Relaxed structures from a DFT study of one Li atom on free-standing monolayer 1H-WS2 with two S vacancies, one in each face and as close as they can be

They can include metastable forms and reference structures, such as a clean host or a free molecule. Learned potentials proposed many of the starting structures, and made any amorphous part.

A slab (LiS52W27, net moment 1 μB), relaxed in r2SCAN+rVV10:
80
Lattice="14.2655 8.2362 0 -14.2655 8.2362 0 0 0 17" pbc="T T F"
S 1.527 2.634 6.496
S -4.744 2.745 6.484
S -1.552 2.701 6.461
S 4.733 2.735 6.495
S -9.521 5.502 6.484
S -6.342 5.5 6.487
S -3.165 5.486 6.482
S 0.003 5.48 6.484
S 3.161 5.457 6.49
S 6.348 5.491 6.492
S 9.547 5.514 6.491
S -11.224 8.245 6.496
S -7.961 8.248 6.491
S -4.758 8.25 6.49
S -1.583 8.242 6.486
S 1.591 8.233 6.487
S 4.765 8.23 6.49
S 7.963 8.245 6.488
S 11.205 8.263 6.486
S -6.338 10.991 6.492
S -3.145 11.012 6.488
S 0.004 10.994 6.484
S 3.167 10.992 6.482
S 6.345 10.983 6.486
S -1.509 13.81 6.486
S 1.561 13.78 6.461
W -1.414 0.916 8.018
W -3.154 3.647 8.04
W -0.011 3.632 8.043
W -6.334 3.666 8.046
W -7.937 6.414 8.048
W -4.75 6.41 8.047
W -1.582 6.403 8.045
W 1.585 6.395 8.048
W 4.752 6.393 8.05
W 7.949 6.415 8.049
W 11.158 6.443 8.037
W -3.163 9.171 8.049
W 0.006 9.157 8.046
W 3.175 9.157 8.047
W 6.359 9.151 8.048
W 9.559 9.164 8.046
W -4.737 11.915 8.049
W -1.552 11.934 8.046
W 1.58 11.92 8.04
W 4.753 11.904 8.045
W 3.137 14.65 8.043
W 0.082 14.79 8.018
W 1.378 0.801 8.061
W 3.139 3.618 8.053
W 6.334 3.659 8.052
W -9.565 9.149 8.053
W -6.355 9.158 8.05
S 1.52 2.644 9.609
S -1.551 2.686 9.606
S 4.735 2.736 9.611
S -4.741 2.751 9.604
S -9.524 5.5 9.606
S -6.341 5.499 9.607
S -3.163 5.481 9.606
S 0 5.478 9.606
S 3.159 5.462 9.61
S 6.35 5.493 9.609
S 9.552 5.517 9.6
S -11.219 8.234 9.609
S -7.958 8.244 9.61
S -4.756 8.247 9.606
S -1.582 8.24 9.607
S 1.591 8.234 9.607
S 4.763 8.233 9.606
S 7.963 8.245 9.608
S 11.227 8.267 9.595
S -6.335 10.991 9.609
S -3.146 11.012 9.608
S 0.01 10.994 9.604
S 3.164 10.996 9.606
S 6.344 10.985 9.607
S -1.495 13.826 9.596
S 1.547 13.788 9.606
Li 13.644 7.882 10.54
